Relaxed surfaces of YIr2 (Fd-3m)

Miller indices refer to the conventional cell with roughly a = 7.5 Å. A slab's termination, or an adsorbate's site, needn't be the most stable one. Unless it was free, the lattice is the bulk crystal's, which may come from another functional.

A (311) slab (32 Ir and 16 Y atoms), relaxed in r2SCAN:
48
Lattice="5.3308 0 0 0 17.6803 0 0 0 24.3923" pbc="T T F"
Ir 3.998 3.609 7.997
Y 1.333 7.755 8.512
Y 3.998 16.637 8.479
Ir 3.998 5.967 8.781
Ir 1.333 14.696 8.819
Ir 2.683 1.579 8.945
Ir 5.313 1.579 8.945
Y 1.333 4.302 8.975
Ir 0.063 10.521 8.985
Ir 2.603 10.521 8.985
Y 3.998 13.184 9.027
Ir 1.333 17.148 9.742
Ir 3.998 8.469 9.762
Y 3.998 3.63 10.805
Y 1.333 12.474 10.816
Ir 2.682 6.43 10.991
Ir 5.314 6.43 10.991
Ir 0.008 15.277 11.038
Ir 2.658 15.277 11.038
Ir 1.333 1.975 11.13
Ir 3.998 10.824 11.182
Y 3.998 0.423 11.372
Y 1.333 9.283 11.396
Ir 1.333 4.42 12.137
Ir 3.998 13.261 12.255
Y 3.998 8.398 12.997
Y 1.333 17.257 13.02
Ir 1.333 6.856 13.21
Ir 3.998 15.705 13.262
Ir 2.673 2.404 13.354
Ir 5.323 2.404 13.354
Ir 0.017 11.25 13.401
Ir 2.649 11.25 13.401
Y 3.998 5.206 13.576
Y 1.333 14.051 13.587
Ir 1.333 9.212 14.631
Ir 3.998 0.532 14.65
Y 1.333 4.496 15.365
Ir 2.728 7.159 15.408
Ir 5.268 7.159 15.408
Y 3.998 13.378 15.417
Ir 0.018 16.102 15.447
Ir 2.648 16.102 15.447
Ir 3.998 2.984 15.573
Ir 1.333 11.714 15.611
Y 1.333 1.043 15.914
Y 3.998 9.925 15.88
Ir 1.333 14.071 16.395

A (311) slab with O added as an adsorbate (64 Ir, 1 O and 32 Y atoms), relaxed in r2SCAN with the first 50 atoms held:
97
Lattice="10.6616 0 0 0 17.6803 0 0 0 24.3923" pbc="T T F"
Ir 3.998 3.609 6.747
Ir 9.329 3.609 6.747
Y 3.998 16.637 7.229
Y 9.329 16.637 7.229
Y 1.333 7.755 7.262
Y 6.664 7.755 7.262
Ir 3.998 5.967 7.531
Ir 9.329 5.967 7.531
Ir 1.333 14.696 7.569
Ir 6.664 14.696 7.569
Ir 2.683 1.579 7.695
Ir 5.313 1.579 7.695
Ir 8.014 1.579 7.695
Ir 10.644 1.579 7.695
Y 1.333 4.302 7.725
Y 6.664 4.302 7.725
Ir 0.063 10.521 7.735
Ir 2.603 10.521 7.735
Ir 5.394 10.521 7.735
Ir 7.933 10.521 7.735
Y 3.998 13.184 7.777
Y 9.329 13.184 7.777
Ir 3.998 8.469 8.512
Ir 9.329 8.469 8.512
Ir 1.333 17.148 8.492
Ir 6.664 17.148 8.492
Y 3.998 3.63 9.555
Y 9.329 3.63 9.555
Y 1.333 12.474 9.566
Y 6.664 12.474 9.566
Ir 2.682 6.43 9.741
Ir 5.314 6.43 9.741
Ir 8.013 6.43 9.741
Ir 10.645 6.43 9.741
Ir 0.008 15.277 9.788
Ir 2.658 15.277 9.788
Ir 5.339 15.277 9.788
Ir 7.988 15.277 9.788
Ir 1.333 1.975 9.88
Ir 6.664 1.975 9.88
Ir 3.998 10.824 9.932
Ir 9.329 10.824 9.932
Y 3.998 0.423 10.122
Y 9.329 0.423 10.122
Y 1.333 9.283 10.146
Y 6.664 9.283 10.146
Ir 1.333 4.42 10.887
Ir 6.664 4.42 10.887
Ir 3.998 13.261 11.005
Ir 9.329 13.261 11.005
Y 3.994 8.386 11.742
Y 9.323 8.395 11.74
Y 1.331 17.283 11.809
Y 6.662 17.267 11.763
Ir 1.319 6.866 11.962
Ir 6.656 6.856 11.959
Ir 4 15.708 12.004
Ir 9.324 15.707 12.008
Ir 0.029 2.411 12.15
Ir 2.694 2.399 12.084
Ir 8.018 2.381 12.07
Ir 2.65 11.257 12.147
Ir 5.396 2.462 12.195
Ir 5.342 11.249 12.152
Ir 0.015 11.255 12.151
Ir 7.98 11.26 12.151
Y 9.342 5.196 12.343
Y 1.334 14.059 12.34
Y 6.662 14.054 12.338
Y 3.936 5.176 12.36
Ir 3.999 0.494 13.349
Ir 9.336 0.533 13.413
Ir 1.34 9.23 13.387
Ir 6.666 9.215 13.366
Y 6.623 4.49 14.111
Ir 5.248 7.178 14.148
Ir 2.715 7.167 14.156
Ir 8.046 7.164 14.159
Ir 10.58 7.204 14.157
Y 3.997 13.396 14.175
Y 9.332 13.404 14.176
Ir 0.01 16.084 14.194
Ir 2.638 16.093 14.182
Ir 5.357 16.1 14.189
Ir 7.968 16.113 14.188
Ir 9.208 2.997 14.307
Ir 3.955 2.918 14.352
Y 1.261 4.496 14.366
Ir 1.341 11.725 14.356
Ir 6.666 11.721 14.358
Y 6.629 1.085 14.648
Y 4.014 9.94 14.626
Y 9.313 9.939 14.624
Y 1.376 1.128 14.769
Ir 1.331 14.067 15.172
Ir 6.665 14.069 15.153
O 2.173 2.966 15.517

A (311) slab with O added as an adsorbate (64 Ir, 1 O and 32 Y atoms), relaxed in r2SCAN with the first 50 atoms held:
97
Lattice="10.6616 0 0 0 17.6803 0 0 0 24.3923" pbc="T T F"
Ir 3.998 3.609 6.747
Ir 9.329 3.609 6.747
Y 3.998 16.637 7.229
Y 9.329 16.637 7.229
Y 1.333 7.755 7.262
Y 6.664 7.755 7.262
Ir 3.998 5.967 7.531
Ir 9.329 5.967 7.531
Ir 1.333 14.696 7.569
Ir 6.664 14.696 7.569
Ir 2.683 1.579 7.695
Ir 5.313 1.579 7.695
Ir 8.014 1.579 7.695
Ir 10.644 1.579 7.695
Y 1.333 4.302 7.725
Y 6.664 4.302 7.725
Ir 0.063 10.521 7.735
Ir 2.603 10.521 7.735
Ir 5.394 10.521 7.735
Ir 7.933 10.521 7.735
Y 3.998 13.184 7.777
Y 9.329 13.184 7.777
Ir 3.998 8.469 8.512
Ir 9.329 8.469 8.512
Ir 1.333 17.148 8.492
Ir 6.664 17.148 8.492
Y 3.998 3.63 9.555
Y 9.329 3.63 9.555
Y 1.333 12.474 9.566
Y 6.664 12.474 9.566
Ir 2.682 6.43 9.741
Ir 5.314 6.43 9.741
Ir 8.013 6.43 9.741
Ir 10.645 6.43 9.741
Ir 0.008 15.277 9.788
Ir 2.658 15.277 9.788
Ir 5.339 15.277 9.788
Ir 7.988 15.277 9.788
Ir 1.333 1.975 9.88
Ir 6.664 1.975 9.88
Ir 3.998 10.824 9.932
Ir 9.329 10.824 9.932
Y 3.998 0.423 10.122
Y 9.329 0.423 10.122
Y 1.333 9.283 10.146
Y 6.664 9.283 10.146
Ir 1.333 4.42 10.887
Ir 6.664 4.42 10.887
Ir 3.998 13.261 11.005
Ir 9.329 13.261 11.005
Y 4 8.391 11.741
Y 9.327 8.391 11.741
Y 1.333 17.292 11.83
Y 6.664 17.262 11.765
Ir 1.333 6.875 11.959
Ir 6.664 6.856 11.957
Ir 4.002 15.704 12.006
Ir 9.326 15.704 12.006
Ir 0.003 2.406 12.13
Ir 2.663 2.406 12.13
Ir 5.342 2.406 12.103
Ir 7.985 2.406 12.103
Ir 0.016 11.255 12.148
Ir 2.65 11.255 12.148
Ir 5.345 11.254 12.152
Ir 7.982 11.254 12.152
Y 1.333 14.058 12.338
Y 6.664 14.052 12.338
Y 3.943 5.187 12.356
Y 9.384 5.187 12.356
Ir 3.988 0.512 13.383
Ir 9.339 0.512 13.383
Ir 1.333 9.234 13.385
Ir 6.664 9.216 13.371
Y 6.664 4.495 14.104
Ir 2.726 7.191 14.157
Ir 5.262 7.173 14.15
Ir 8.065 7.173 14.15
Ir 10.601 7.191 14.157
Y 3.994 13.389 14.171
Y 9.333 13.389 14.171
Ir 0.011 16.066 14.193
Ir 2.655 16.066 14.193
Ir 5.355 16.102 14.194
Ir 7.972 16.102 14.194
Ir 4.131 2.976 14.302
Ir 9.196 2.976 14.302
Ir 1.333 11.719 14.359
Ir 6.664 11.716 14.359
Y 1.333 4.449 14.454
Y 4.008 9.93 14.63
Y 9.319 9.93 14.63
Y 6.664 1.07 14.661
Y 1.333 1.116 14.819
Ir 6.664 14.066 15.146
Ir 1.333 14.059 15.179
O 1.333 2.907 15.794

A (311) slab with CO added as an adsorbate (1 C, 64 Ir, 1 O and 32 Y atoms), relaxed in r2SCAN with the first 50 atoms held:
98
Lattice="10.6616 0 0 0 17.6803 0 0 0 24.3923" pbc="T T F"
Ir 3.998 3.609 6.747
Ir 9.329 3.609 6.747
Y 3.998 16.637 7.229
Y 9.329 16.637 7.229
Y 1.333 7.755 7.262
Y 6.664 7.755 7.262
Ir 3.998 5.967 7.531
Ir 9.329 5.967 7.531
Ir 1.333 14.696 7.569
Ir 6.664 14.696 7.569
Ir 2.683 1.579 7.695
Ir 5.313 1.579 7.695
Ir 8.014 1.579 7.695
Ir 10.644 1.579 7.695
Y 1.333 4.302 7.725
Y 6.664 4.302 7.725
Ir 0.063 10.521 7.735
Ir 2.603 10.521 7.735
Ir 5.394 10.521 7.735
Ir 7.933 10.521 7.735
Y 3.998 13.184 7.777
Y 9.329 13.184 7.777
Ir 3.998 8.469 8.512
Ir 9.329 8.469 8.512
Ir 1.333 17.148 8.492
Ir 6.664 17.148 8.492
Y 3.998 3.63 9.555
Y 9.329 3.63 9.555
Y 1.333 12.474 9.566
Y 6.664 12.474 9.566
Ir 2.682 6.43 9.741
Ir 5.314 6.43 9.741
Ir 8.013 6.43 9.741
Ir 10.645 6.43 9.741
Ir 0.008 15.277 9.788
Ir 2.658 15.277 9.788
Ir 5.339 15.277 9.788
Ir 7.988 15.277 9.788
Ir 1.333 1.975 9.88
Ir 6.664 1.975 9.88
Ir 3.998 10.824 9.932
Ir 9.329 10.824 9.932
Y 3.998 0.423 10.122
Y 9.329 0.423 10.122
Y 1.333 9.283 10.146
Y 6.664 9.283 10.146
Ir 1.333 4.42 10.887
Ir 6.664 4.42 10.887
Ir 3.998 13.261 11.005
Ir 9.329 13.261 11.005
Y 3.996 8.4 11.737
Y 9.327 8.398 11.739
Y 1.331 17.254 11.771
Y 6.671 17.263 11.762
Ir 1.328 6.86 11.956
Ir 6.662 6.87 11.959
Ir 4 15.697 12.003
Ir 9.33 15.706 12.013
Ir 2.679 2.4 12.103
Ir 8.016 2.376 12.088
Ir 0.045 2.402 12.158
Ir 5.404 2.508 12.235
Ir 0.009 11.248 12.156
Ir 2.652 11.251 12.158
Ir 5.34 11.254 12.159
Ir 7.983 11.26 12.153
Y 3.986 5.209 12.331
Y 9.323 5.201 12.325
Y 1.336 14.046 12.343
Y 6.665 14.051 12.34
Ir 4.002 0.441 13.244
Ir 9.354 0.53 13.407
Ir 1.311 9.203 13.367
Ir 6.668 9.216 13.364
Y 1.277 4.514 14.228
Y 6.675 4.527 14.19
Ir 10.596 7.142 14.158
Ir 2.725 7.172 14.156
Ir 5.255 7.189 14.154
Ir 8.062 7.169 14.161
Y 4.001 13.385 14.174
Y 9.334 13.389 14.176
Ir 0.028 16.095 14.2
Ir 2.646 16.083 14.194
Ir 5.362 16.08 14.189
Ir 7.98 16.104 14.195
Ir 9.222 3.009 14.302
Ir 4.062 2.86 14.402
Ir 1.337 11.707 14.361
Ir 6.67 11.711 14.361
Y 3.992 9.933 14.627
Y 9.312 9.93 14.629
Y 1.39 1.048 14.691
Y 6.647 1.042 14.679
Ir 1.329 14.051 15.163
Ir 6.678 14.055 15.153
C 2.876 3.03 15.748
O 1.721 3.013 16.222

A (311) slab with CO added as an adsorbate (1 C, 64 Ir, 1 O and 32 Y atoms), relaxed in r2SCAN with the first 50 atoms held:
98
Lattice="10.6616 0 0 0 17.6803 0 0 0 24.3923" pbc="T T F"
Ir 3.998 3.609 6.747
Ir 9.329 3.609 6.747
Y 3.998 16.637 7.229
Y 9.329 16.637 7.229
Y 1.333 7.755 7.262
Y 6.664 7.755 7.262
Ir 3.998 5.967 7.531
Ir 9.329 5.967 7.531
Ir 1.333 14.696 7.569
Ir 6.664 14.696 7.569
Ir 2.683 1.579 7.695
Ir 5.313 1.579 7.695
Ir 8.014 1.579 7.695
Ir 10.644 1.579 7.695
Y 1.333 4.302 7.725
Y 6.664 4.302 7.725
Ir 0.063 10.521 7.735
Ir 2.603 10.521 7.735
Ir 5.394 10.521 7.735
Ir 7.933 10.521 7.735
Y 3.998 13.184 7.777
Y 9.329 13.184 7.777
Ir 3.998 8.469 8.512
Ir 9.329 8.469 8.512
Ir 1.333 17.148 8.492
Ir 6.664 17.148 8.492
Y 3.998 3.63 9.555
Y 9.329 3.63 9.555
Y 1.333 12.474 9.566
Y 6.664 12.474 9.566
Ir 2.682 6.43 9.741
Ir 5.314 6.43 9.741
Ir 8.013 6.43 9.741
Ir 10.645 6.43 9.741
Ir 0.008 15.277 9.788
Ir 2.658 15.277 9.788
Ir 5.339 15.277 9.788
Ir 7.988 15.277 9.788
Ir 1.333 1.975 9.88
Ir 6.664 1.975 9.88
Ir 3.998 10.824 9.932
Ir 9.329 10.824 9.932
Y 3.998 0.423 10.122
Y 9.329 0.423 10.122
Y 1.333 9.283 10.146
Y 6.664 9.283 10.146
Ir 1.333 4.42 10.887
Ir 6.664 4.42 10.887
Ir 3.998 13.261 11.005
Ir 9.329 13.261 11.005
Y 3.998 8.41 11.74
Y 9.331 8.396 11.742
Y 1.323 17.258 11.784
Y 6.668 17.263 11.76
Ir 1.331 6.856 11.958
Ir 6.669 6.871 11.959
Ir 3.998 15.705 12.001
Ir 9.325 15.703 12.013
Ir 0.032 2.388 12.136
Ir 2.675 2.404 12.099
Ir 8.01 2.372 12.104
Ir 0.009 11.248 12.155
Ir 2.651 11.25 12.158
Ir 5.341 11.253 12.159
Ir 7.982 11.257 12.152
Ir 5.396 2.526 12.268
Y 4.013 5.234 12.303
Y 9.33 5.196 12.332
Y 1.333 14.046 12.34
Y 6.661 14.052 12.338
Ir 3.985 0.449 13.234
Ir 9.341 0.531 13.421
Ir 1.313 9.201 13.366
Ir 6.664 9.214 13.373
Y 1.344 4.479 14.119
Y 6.681 4.527 14.182
Ir 10.607 7.137 14.16
Ir 2.736 7.175 14.151
Ir 5.268 7.176 14.158
Ir 8.07 7.167 14.159
Y 4 13.377 14.165
Y 9.327 13.381 14.175
Ir 0.011 16.081 14.204
Ir 2.642 16.075 14.195
Ir 5.353 16.086 14.192
Ir 7.97 16.106 14.191
Ir 9.308 3.003 14.31
Ir 3.975 2.89 14.411
Ir 1.333 11.701 14.362
Ir 6.67 11.709 14.361
Y 3.986 9.928 14.632
Y 9.323 9.922 14.631
Y 6.596 1.046 14.666
Y 1.38 0.982 14.763
Ir 6.666 14.056 15.148
Ir 1.325 14.045 15.157
C 2.996 2.73 15.932
O 2.175 2.261 16.701
